Relaxed structures: amorphous Si0.7Y0.3O1.59N0.18 on GaN

The learned potential PET-MAD made the insulator by melting and quenching. DFT then relaxed each cell, the stacks only partly.

A periodic stack with two interfaces, and hydrogen caps where the channel is cut (Ga120H18N129O75Si30Y13), relaxed in r2SCAN:
385
Lattice="9.5674 5.5237 0 -9.5674 5.5237 0 0 0 47.1603" pbc="T T T"
Ga 0.021 5.433 0.012
Ga -6.378 5.566 0.024
Ga -1.568 8.306 0.011
Ga 1.655 2.821 0.088
Ga 6.377 5.591 0.238
N 0.035 1.897 0.629
N -7.975 4.607 0.556
N -1.646 4.595 0.618
N 8.001 4.667 0.632
N 0.001 7.313 0.6
N -3.156 7.363 0.633
N -3.263 1.91 0.655
N 3.222 1.865 0.655
N -4.808 4.647 0.665
N 1.67 4.639 0.679
N 4.826 4.607 0.669
N 3.158 7.42 0.665
Ga 0.005 1.849 2.589
Ga -3.206 1.866 2.613
Ga -4.785 4.608 2.598
Ga -1.606 4.605 2.579
Ga 1.608 4.613 2.607
Ga 4.775 4.595 2.611
Ga -6.369 7.366 2.597
Ga -3.188 7.362 2.576
Ga 0.008 7.355 2.561
Ga 3.182 7.376 2.579
Ga -1.584 10.13 2.611
Ga 1.599 10.118 2.553
N 0 0 3.237
N -4.784 2.762 3.237
N -1.595 2.762 3.237
N 1.595 2.762 3.237
N 4.784 2.762 3.237
N -6.378 5.524 3.237
N -3.189 5.524 3.237
N 0 5.524 3.237
N 3.189 5.524 3.237
N 6.378 5.524 3.237
N -1.595 8.286 3.237
N 1.595 8.286 3.237
Ga 0 0 5.194
Ga -4.784 2.762 5.194
Ga -1.595 2.762 5.194
Ga 1.595 2.762 5.194
Ga 4.784 2.762 5.194
Ga -6.378 5.524 5.194
Ga -3.189 5.524 5.194
Ga 0 5.524 5.194
Ga 3.189 5.524 5.194
Ga 6.378 5.524 5.194
Ga -1.595 8.286 5.194
Ga 1.595 8.286 5.194
N -3.189 1.841 5.835
N 0 1.841 5.835
N 3.189 1.841 5.835
N -7.973 4.603 5.835
N -4.784 4.603 5.835
N -1.595 4.603 5.835
N 1.595 4.603 5.835
N 4.784 4.603 5.835
N 7.973 4.603 5.835
N -3.189 7.365 5.835
N 0 7.365 5.835
N 3.189 7.365 5.835
Ga -3.189 1.841 7.792
Ga 0 1.841 7.792
Ga 3.189 1.841 7.792
Ga -7.973 4.603 7.792
Ga -4.784 4.603 7.792
Ga -1.595 4.603 7.792
Ga 1.595 4.603 7.792
Ga 4.784 4.603 7.792
Ga 7.973 4.603 7.792
Ga -3.189 7.365 7.792
Ga 0 7.365 7.792
Ga 3.189 7.365 7.792
N 0 0 8.432
N -4.784 2.762 8.432
N -1.595 2.762 8.432
N 1.595 2.762 8.432
N 4.784 2.762 8.432
N -6.378 5.524 8.432
N -3.189 5.524 8.432
N 0 5.524 8.432
N 3.189 5.524 8.432
N 6.378 5.524 8.432
N -1.595 8.286 8.432
N 1.595 8.286 8.432
Ga 0 0 10.389
Ga -4.784 2.762 10.389
Ga -1.595 2.762 10.389
Ga 1.595 2.762 10.389
Ga 4.784 2.762 10.389
Ga -6.378 5.524 10.389
Ga -3.189 5.524 10.389
Ga 0 5.524 10.389
Ga 3.189 5.524 10.389
Ga 6.378 5.524 10.389
Ga -1.595 8.286 10.389
Ga 1.595 8.286 10.389
N -3.189 1.841 11.029
N 0 1.841 11.029
N 3.189 1.841 11.029
N -7.973 4.603 11.029
N -4.784 4.603 11.029
N -1.595 4.603 11.029
N 1.595 4.603 11.029
N 4.784 4.603 11.029
N 7.973 4.603 11.029
N -3.189 7.365 11.029
N 0 7.365 11.029
N 3.189 7.365 11.029
H -3.189 1.841 12.049
H 0 1.841 12.049
H 3.189 1.841 12.049
H -7.973 4.603 12.049
H -1.595 4.603 12.049
H 4.784 4.603 12.049
H -3.189 7.365 12.049
H 0 7.365 12.049
H 3.189 7.365 12.049
H -3.189 1.841 16.009
H 0 1.841 16.009
H 3.189 1.841 16.009
H -7.973 4.603 16.009
H -1.595 4.603 16.009
H 4.784 4.603 16.009
H -3.189 7.365 16.009
H 0 7.365 16.009
H 3.189 7.365 16.009
N -3.189 1.841 17.029
N 0 1.841 17.029
N 3.189 1.841 17.029
N -7.973 4.603 17.029
N -4.784 4.603 17.029
N -1.595 4.603 17.029
N 1.595 4.603 17.029
N 4.784 4.603 17.029
N 7.973 4.603 17.029
N -3.189 7.365 17.029
N 0 7.365 17.029
N 3.189 7.365 17.029
Ga 0 0 17.669
Ga -4.784 2.762 17.669
Ga -1.595 2.762 17.669
Ga 1.595 2.762 17.669
Ga 4.784 2.762 17.669
Ga -6.378 5.524 17.669
Ga -3.189 5.524 17.669
Ga 0 5.524 17.669
Ga 3.189 5.524 17.669
Ga 6.378 5.524 17.669
Ga -1.595 8.286 17.669
Ga 1.595 8.286 17.669
N 0 0 19.626
N -4.784 2.762 19.626
N -1.595 2.762 19.626
N 1.595 2.762 19.626
N 4.784 2.762 19.626
N -6.378 5.524 19.626
N -3.189 5.524 19.626
N 0 5.524 19.626
N 3.189 5.524 19.626
N 6.378 5.524 19.626
N -1.595 8.286 19.626
N 1.595 8.286 19.626
Ga -3.189 1.841 20.266
Ga 0 1.841 20.266
Ga 3.189 1.841 20.266
Ga -7.973 4.603 20.266
Ga -4.784 4.603 20.266
Ga -1.595 4.603 20.266
Ga 1.595 4.603 20.266
Ga 4.784 4.603 20.266
Ga 7.973 4.603 20.266
Ga -3.189 7.365 20.266
Ga 0 7.365 20.266
Ga 3.189 7.365 20.266
N -3.189 1.841 22.223
N 0 1.841 22.223
N 3.189 1.841 22.223
N -7.973 4.603 22.223
N -4.784 4.603 22.223
N -1.595 4.603 22.223
N 1.595 4.603 22.223
N 4.784 4.603 22.223
N 7.973 4.603 22.223
N -3.189 7.365 22.223
N 0 7.365 22.223
N 3.189 7.365 22.223
Ga 0 0 22.863
Ga -4.784 2.762 22.863
Ga -1.595 2.762 22.863
Ga 1.595 2.762 22.863
Ga 4.784 2.762 22.863
Ga -6.378 5.524 22.863
Ga -3.189 5.524 22.863
Ga 0 5.524 22.863
Ga 3.189 5.524 22.863
Ga 6.378 5.524 22.863
Ga -1.595 8.286 22.863
Ga 1.595 8.286 22.863
N 0 0 24.82
N -4.784 2.762 24.82
N -1.595 2.762 24.82
N 1.595 2.762 24.82
N 4.784 2.762 24.82
N -6.378 5.524 24.82
N -3.189 5.524 24.82
N 0 5.524 24.82
N 3.189 5.524 24.82
N 6.378 5.524 24.82
N -1.595 8.286 24.82
N 1.595 8.286 24.82
Ga -3.188 1.859 25.448
Ga -4.789 4.61 25.427
Ga -3.191 7.372 25.443
Ga -1.58 10.117 25.426
Ga -0.003 1.835 25.487
Ga 3.196 1.849 25.489
Ga -1.587 4.601 25.474
Ga 1.6 4.59 25.49
Ga 4.758 4.597 25.469
Ga 3.183 7.342 25.535
Ga 0.004 7.358 25.457
Ga 1.59 10.125 25.489
N -0.026 1.798 27.416
N 1.606 4.517 27.423
N -4.8 4.625 27.357
N -1.598 4.592 27.431
N 0.014 7.333 27.367
N -3.191 7.359 27.363
N 6.355 7.367 27.418
N -1.602 10.093 27.364
N 4.769 4.593 27.451
N 3.198 7.276 27.543
N -6.327 7.377 27.464
N 1.597 10.123 27.456
Ga 6.387 5.51 27.763
Ga -3.183 5.53 27.931
Ga -4.795 2.781 28.047
Ga -6.385 5.531 27.99
Ga 0.027 5.5 28.04
Ga -1.589 8.23 28.015
Ga -1.595 2.749 28.141
Ga 1.577 2.676 28.096
Ga 9.536 5.507 28.127
Ga 1.593 8.233 28.12
Ga -4.71 8.29 28.156
Ga 3.158 5.371 28.284
O 1.464 1.84 29.784
O -4.691 3.388 29.765
O 0.264 5.326 29.815
O -3.472 5.838 29.847
O -1.681 2.631 29.892
N -1.595 8.09 29.901
N 1.239 8.379 29.915
O -0.433 10.589 29.87
N -4.327 8.461 30.014
N 2.972 4.711 30.124
O -6.099 5.626 30.11
Si -0.282 9.058 30.426
Si -4.636 4.8 30.474
Si -3.014 7.484 30.611
Si 1.435 5.108 30.892
Si -7.157 6.718 30.928
Si 4.064 3.667 31.032
Si 1.624 8.027 31.519
Y -0.576 2.34 31.59
O 3.273 2.334 31.653
O 0.969 3.95 31.92
O -8.15 5.947 31.935
O 1.499 6.441 31.875
O 3.105 8.431 32.007
O -4.406 4.58 32.057
O -2.866 7.015 32.106
N 0.253 9.01 32.111
O 4.708 4.434 32.318
O 8.541 5.978 32.818
Si 0.308 10.569 32.815
Si -5.406 3.617 32.995
O -1.739 3.248 33.201
Y -2.503 5.521 33.666
O -6.308 4.697 33.788
O -4.58 2.656 33.949
Si 4.633 4.62 33.956
O 1.347 2.048 34.14
Y 1.189 4.189 34.147
O 3.151 5.267 34.299
O 0.674 10.409 34.422
Y -2.2 1.618 34.519
O 4.864 3.163 34.61
O 5.646 5.713 34.613
O -0.643 5.205 34.799
N -4.342 5.991 35.101
O -2.247 7.56 35.07
Si 1 0.886 35.185
Si -5.802 5.196 35.259
Si -3.854 7.572 35.463
Y 3.901 7.002 35.664
O -0.427 1.224 35.839
O -7.139 5.965 35.993
Y -0.549 8.664 36.042
O -5.768 3.805 36.148
O 1.219 4.114 36.417
O -2.68 3.42 36.819
Y -0.873 4.705 36.881
O -4.066 7.929 37.05
O -2.026 9.558 37.015
N 3.604 5.232 37.172
O -0.168 6.847 37.439
O 5.277 7.062 37.508
Si 2.324 4.297 37.553
O 2.327 7.659 37.675
O 0.652 9.803 37.876
Si -3.078 8.826 37.99
Si -3.604 2.964 38.051
Y -6.666 4.312 38.054
O 2.659 2.926 38.326
Si 4.708 5.691 38.316
Si 1.114 6.942 38.428
O -1.039 0.632 38.743
O 5.725 4.528 38.739
N -0.498 3.382 38.82
O -4.597 3.994 38.794
O 1.387 5.262 38.801
O -2.426 7.9 39.118
Si 0.245 10.796 39.071
O -7.985 6.274 39.256
O -2.896 2.372 39.42
Si -1.293 2.07 39.467
Si 2.263 2.181 39.696
O 4.236 6.192 39.807
Si 0.351 4.281 39.93
O 0.76 7.548 39.924
O 2.798 9.224 40.267
O -5.961 7.305 40.502
O 0.214 9.962 40.507
O 1.455 3.268 40.612
O -0.493 5.296 40.802
Si 1.365 8.815 40.843
Y -1.6 7.16 40.86
O -1.004 1.678 41.028
Y -4.728 3.315 41.278
Si 4.716 5.63 41.282
O 6.338 5.663 41.434
O 4.238 4.121 41.621
Si 4.292 2.497 41.789
Si -2.226 1.286 42.028
O -3.786 7.446 42.012
O 4.057 6.812 42.187
O -3.027 2.607 42.382
O 1.44 8.474 42.409
O -1.277 7.944 42.802
O -4.976 4.658 43.032
O 3.332 2.079 43.072
O 8.103 6.023 43.291
O 1.569 4.869 43.477
O 0.07 2.559 43.788
Y 2.577 6.762 43.838
Y -0.042 9.236 43.938
Y -2.932 7.381 44.096
Si 0.91 3.805 44.415
Si -0.792 1.378 44.487
Si -4.916 4.718 44.611
Si 3.461 2.047 44.674
O -3.522 5.416 45.237
O -6.151 5.876 45.195
O 1.375 8.147 45.217
N -4.704 8.216 45.24
O 0.105 0.213 45.256
O 2.067 2.798 45.309
O -5.233 3.332 45.369
O 3.582 5.879 45.427
O -1.582 8.494 45.378
O -1.878 1.947 45.514
O 0.012 4.457 45.595
Ga 1.582 8.245 47.029
Ga 0.028 0.065 47.134
Ga -1.609 2.765 47.131
Ga -3.229 5.526 47.149
Ga 3.254 5.581 47.133
Ga -4.717 8.321 47.087
Ga 4.692 8.334 47.114

A periodic stack with two interfaces, and hydrogen caps where the channel is cut (Ga120H18N129O75Si30Y13), relaxed in r2SCAN:
385
Lattice="9.5674 5.5237 0 -9.5674 5.5237 0 0 0 47.2121" pbc="T T T"
Ga 0.043 5.553 0.12
Ga 3.14 5.554 0.074
Ga -1.51 2.771 0.185
Ga 6.374 5.514 0.206
N -3.169 1.859 0.565
N 3.169 1.857 0.568
N -7.952 4.629 0.611
N -1.604 4.622 0.606
N -3.223 7.383 0.6
N 3.197 7.416 0.602
N -1.591 10.108 0.579
N 0.012 1.826 0.722
N -4.761 4.616 0.671
N 1.591 4.591 0.711
N 4.775 4.646 0.685
N -0.015 7.403 0.716
Ga 3.181 1.841 2.531
Ga 0.017 1.836 2.627
Ga -3.197 1.853 2.607
Ga -7.961 4.607 2.558
Ga -4.787 4.611 2.582
Ga -1.601 4.619 2.602
Ga 1.594 4.59 2.612
Ga 4.772 4.598 2.625
Ga -3.196 7.369 2.56
Ga 0.002 7.378 2.614
Ga 3.185 7.379 2.565
Ga -1.578 10.115 2.583
N 0 0 3.237
N -4.784 2.762 3.237
N -1.595 2.762 3.237
N 1.595 2.762 3.237
N 4.784 2.762 3.237
N -6.378 5.524 3.237
N -3.189 5.524 3.237
N 0 5.524 3.237
N 3.189 5.524 3.237
N 6.378 5.524 3.237
N -1.595 8.286 3.237
N 1.595 8.286 3.237
Ga 0 0 5.194
Ga -4.784 2.762 5.194
Ga -1.595 2.762 5.194
Ga 1.595 2.762 5.194
Ga 4.784 2.762 5.194
Ga -6.378 5.524 5.194
Ga -3.189 5.524 5.194
Ga 0 5.524 5.194
Ga 3.189 5.524 5.194
Ga 6.378 5.524 5.194
Ga -1.595 8.286 5.194
Ga 1.595 8.286 5.194
N -3.189 1.841 5.835
N 0 1.841 5.835
N 3.189 1.841 5.835
N -7.973 4.603 5.835
N -4.784 4.603 5.835
N -1.595 4.603 5.835
N 1.595 4.603 5.835
N 4.784 4.603 5.835
N 7.973 4.603 5.835
N -3.189 7.365 5.835
N 0 7.365 5.835
N 3.189 7.365 5.835
Ga -3.189 1.841 7.792
Ga 0 1.841 7.792
Ga 3.189 1.841 7.792
Ga -7.973 4.603 7.792
Ga -4.784 4.603 7.792
Ga -1.595 4.603 7.792
Ga 1.595 4.603 7.792
Ga 4.784 4.603 7.792
Ga 7.973 4.603 7.792
Ga -3.189 7.365 7.792
Ga 0 7.365 7.792
Ga 3.189 7.365 7.792
N 0 0 8.432
N -4.784 2.762 8.432
N -1.595 2.762 8.432
N 1.595 2.762 8.432
N 4.784 2.762 8.432
N -6.378 5.524 8.432
N -3.189 5.524 8.432
N 0 5.524 8.432
N 3.189 5.524 8.432
N 6.378 5.524 8.432
N -1.595 8.286 8.432
N 1.595 8.286 8.432
Ga 0 0 10.389
Ga -4.784 2.762 10.389
Ga -1.595 2.762 10.389
Ga 1.595 2.762 10.389
Ga 4.784 2.762 10.389
Ga -6.378 5.524 10.389
Ga -3.189 5.524 10.389
Ga 0 5.524 10.389
Ga 3.189 5.524 10.389
Ga 6.378 5.524 10.389
Ga -1.595 8.286 10.389
Ga 1.595 8.286 10.389
N -3.189 1.841 11.029
N 0 1.841 11.029
N 3.189 1.841 11.029
N -7.973 4.603 11.029
N -4.784 4.603 11.029
N -1.595 4.603 11.029
N 1.595 4.603 11.029
N 4.784 4.603 11.029
N 7.973 4.603 11.029
N -3.189 7.365 11.029
N 0 7.365 11.029
N 3.189 7.365 11.029
H -3.189 1.841 12.049
H 0 1.841 12.049
H 3.189 1.841 12.049
H -7.973 4.603 12.049
H -1.595 4.603 12.049
H 4.784 4.603 12.049
H -3.189 7.365 12.049
H 0 7.365 12.049
H 3.189 7.365 12.049
H -3.189 1.841 16.009
H 0 1.841 16.009
H 3.189 1.841 16.009
H -7.973 4.603 16.009
H -1.595 4.603 16.009
H 4.784 4.603 16.009
H -3.189 7.365 16.009
H 0 7.365 16.009
H 3.189 7.365 16.009
N -3.189 1.841 17.029
N 0 1.841 17.029
N 3.189 1.841 17.029
N -7.973 4.603 17.029
N -4.784 4.603 17.029
N -1.595 4.603 17.029
N 1.595 4.603 17.029
N 4.784 4.603 17.029
N 7.973 4.603 17.029
N -3.189 7.365 17.029
N 0 7.365 17.029
N 3.189 7.365 17.029
Ga 0 0 17.669
Ga -4.784 2.762 17.669
Ga -1.595 2.762 17.669
Ga 1.595 2.762 17.669
Ga 4.784 2.762 17.669
Ga -6.378 5.524 17.669
Ga -3.189 5.524 17.669
Ga 0 5.524 17.669
Ga 3.189 5.524 17.669
Ga 6.378 5.524 17.669
Ga -1.595 8.286 17.669
Ga 1.595 8.286 17.669
N 0 0 19.626
N -4.784 2.762 19.626
N -1.595 2.762 19.626
N 1.595 2.762 19.626
N 4.784 2.762 19.626
N -6.378 5.524 19.626
N -3.189 5.524 19.626
N 0 5.524 19.626
N 3.189 5.524 19.626
N 6.378 5.524 19.626
N -1.595 8.286 19.626
N 1.595 8.286 19.626
Ga -3.189 1.841 20.266
Ga 0 1.841 20.266
Ga 3.189 1.841 20.266
Ga -7.973 4.603 20.266
Ga -4.784 4.603 20.266
Ga -1.595 4.603 20.266
Ga 1.595 4.603 20.266
Ga 4.784 4.603 20.266
Ga 7.973 4.603 20.266
Ga -3.189 7.365 20.266
Ga 0 7.365 20.266
Ga 3.189 7.365 20.266
N -3.189 1.841 22.223
N 0 1.841 22.223
N 3.189 1.841 22.223
N -7.973 4.603 22.223
N -4.784 4.603 22.223
N -1.595 4.603 22.223
N 1.595 4.603 22.223
N 4.784 4.603 22.223
N 7.973 4.603 22.223
N -3.189 7.365 22.223
N 0 7.365 22.223
N 3.189 7.365 22.223
Ga 0 0 22.863
Ga -4.784 2.762 22.863
Ga -1.595 2.762 22.863
Ga 1.595 2.762 22.863
Ga 4.784 2.762 22.863
Ga -6.378 5.524 22.863
Ga -3.189 5.524 22.863
Ga 0 5.524 22.863
Ga 3.189 5.524 22.863
Ga 6.378 5.524 22.863
Ga -1.595 8.286 22.863
Ga 1.595 8.286 22.863
N 0 0 24.82
N -4.784 2.762 24.82
N -1.595 2.762 24.82
N 1.595 2.762 24.82
N 4.784 2.762 24.82
N -6.378 5.524 24.82
N -3.189 5.524 24.82
N 0 5.524 24.82
N 3.189 5.524 24.82
N 6.378 5.524 24.82
N -1.595 8.286 24.82
N 1.595 8.286 24.82
Ga -1.597 4.599 25.413
Ga 7.957 4.616 25.427
Ga -3.211 7.36 25.412
Ga -3.19 1.852 25.458
Ga -0.004 1.871 25.453
Ga -7.94 4.601 25.475
Ga -4.793 4.596 25.468
Ga 1.604 4.601 25.469
Ga 4.773 4.607 25.523
Ga 3.19 7.341 25.532
Ga -6.374 7.362 25.502
Ga 0.028 7.358 25.458
N -1.61 4.601 27.289
N -3.201 7.381 27.341
N -3.186 1.856 27.373
N -0.028 1.858 27.42
N -4.81 4.582 27.397
N 1.572 4.578 27.374
N 4.798 4.616 27.488
N 7.97 4.612 27.501
N -7.917 4.653 27.461
N 3.177 7.298 27.494
N -6.35 7.373 27.453
N 0.044 7.392 27.454
Ga 0.039 0.025 27.802
Ga -1.598 8.243 27.769
Ga -3.184 5.502 27.957
Ga -0.015 5.484 27.967
Ga 4.773 8.266 28.036
Ga -1.619 2.817 28.079
Ga 1.598 2.769 28.091
Ga 4.797 2.781 28.11
Ga 6.344 5.599 28.091
Ga -6.297 5.568 28.195
Ga 1.65 8.309 28.204
Ga 3.104 5.43 28.288
O -0.326 5.265 29.712
N -3.053 5.662 29.796
O 1.493 2.475 29.862
N -1.94 3.05 29.925
O 6.334 5.969 29.94
O -4.395 8.051 29.926
O 4.937 8.195 29.912
O 1.891 8.736 29.914
N 2.994 4.799 30.018
O -5.733 5.655 30.026
Si -1.732 4.739 30.34
Si -3.18 2.039 30.529
Si -4.333 6.49 30.565
Si 2.037 3.637 30.859
Y -6.141 3.663 31.221
Y 4.81 4.53 31.346
O 3.194 3.121 31.931
O 0.755 3.96 31.882
O -1.538 5.187 31.909
O -3.246 1.987 32.105
O -4.18 6.483 32.139
O 3.791 6.442 32.266
O 1.08 6.465 32.293
Si -0.013 5.236 32.551
O 0.345 0.768 32.993
Si 2.457 6.168 33.11
O -5.366 3.479 33.269
O -2.215 8.586 33.379
O 5.324 4.782 33.612
N -6.645 5.866 33.848
O 1.313 9.233 33.788
O 2.288 4.789 33.939
Si -8.216 5.344 33.924
Y -2.761 6.483 33.858
Y 5.334 7.073 33.918
O 7.481 5.842 33.999
Y 3.018 2.656 34.062
O -0.521 5.502 34.065
Si 6.795 4.301 34.189
Si -0.647 0.969 34.318
Si -5.525 4.691 34.356
O 2.652 7.138 34.442
O -0.819 2.456 34.902
O -4.065 5.019 34.864
O -4.63 7.723 34.894
Si 1.906 8.444 35.118
O -9.174 5.633 35.264
O -6.379 3.88 35.661
Y 1.016 5.538 35.699
O 7.001 4.129 35.786
O 1.534 3.049 36.045
N 0.905 7.815 36.254
Si -0.091 2.849 36.361
Si -4.333 7.471 36.471
O -2.882 6.799 36.575
O -0.602 4.376 36.719
N 5.855 6.346 36.843
O 2.738 5.378 36.996
O 5.005 3.507 37.12
Si 6.216 4.725 37.091
O -5.553 6.688 37.277
O -0.461 1.803 37.474
O -3.758 3.654 37.743
Y -5.961 4.517 37.882
Si 0.783 8.218 37.893
Y 2.944 3.318 38.043
Y -2.16 5.265 37.986
Si 5.578 7.543 37.986
O 3.886 7.657 38.136
O 1.541 9.613 38.249
Si 2.903 6.332 38.296
O -0.769 8.009 38.365
O 6.959 4.28 38.492
O 1.497 6.984 38.734
O 3.447 5.222 39.307
Si -2.01 8.501 39.258
O 1.16 3.387 39.357
O -3.081 7.206 39.356
Y -0.029 1.298 39.512
O 6.166 7.242 39.482
O -0.884 5.165 39.698
O 4.105 2.553 40.038
Si 0.183 4.214 40.396
O -4.849 5.479 40.455
Si -4.301 7.068 40.514
O 8.196 5.739 40.627
O -7.977 6.256 40.765
O -1.578 8.726 40.795
O -0.75 2.941 41.014
O -4.993 3.02 40.989
Si 5.566 7.239 41.006
Y 3.393 4.279 41.239
O 1.165 4.705 41.595
N 4.971 5.783 41.626
Si -5.241 4.43 41.703
Si -1.23 10.075 41.655
O -3.708 7.255 41.98
Si -8.028 5.444 42.138
O -6.753 4.445 42.161
O 0.249 9.984 42.302
N -2.946 1.949 42.374
Si -1.512 2.829 42.497
O 7.273 4.723 42.879
Si 6.099 5.861 42.896
O -1.438 4.355 43.076
O -4.41 4.722 43.117
O -0.164 6.886 43.347
O 3.213 4.109 43.387
Y -2.357 6.354 43.381
O -0.602 1.948 43.472
O -7.89 6.4 43.452
Y 0.963 4.632 43.833
O 5.38 5.573 44.358
Si 0.56 1.45 44.49
Si 4.134 4.522 44.641
Si -4.69 4.601 44.76
Si 0.004 7.379 44.86
N 0.987 2.864 45.331
O -4.547 3.095 45.338
O -6.01 5.32 45.345
O -3.369 5.489 45.3
O -1.486 7.898 45.345
O -0.06 0.265 45.411
O 4.77 3.238 45.401
O 1.223 8.271 45.393
O 3.019 5.351 45.5
O 0.13 5.84 45.542
Ga -4.788 2.812 47.126
Ga 1.557 2.795 47.074
Ga -6.348 5.527 47.13
Ga 0.027 0.021 47.177
Ga 4.75 2.801 47.155
Ga -3.212 5.548 47.169
Ga -1.61 8.245 47.16
Ga 1.57 8.318 47.18
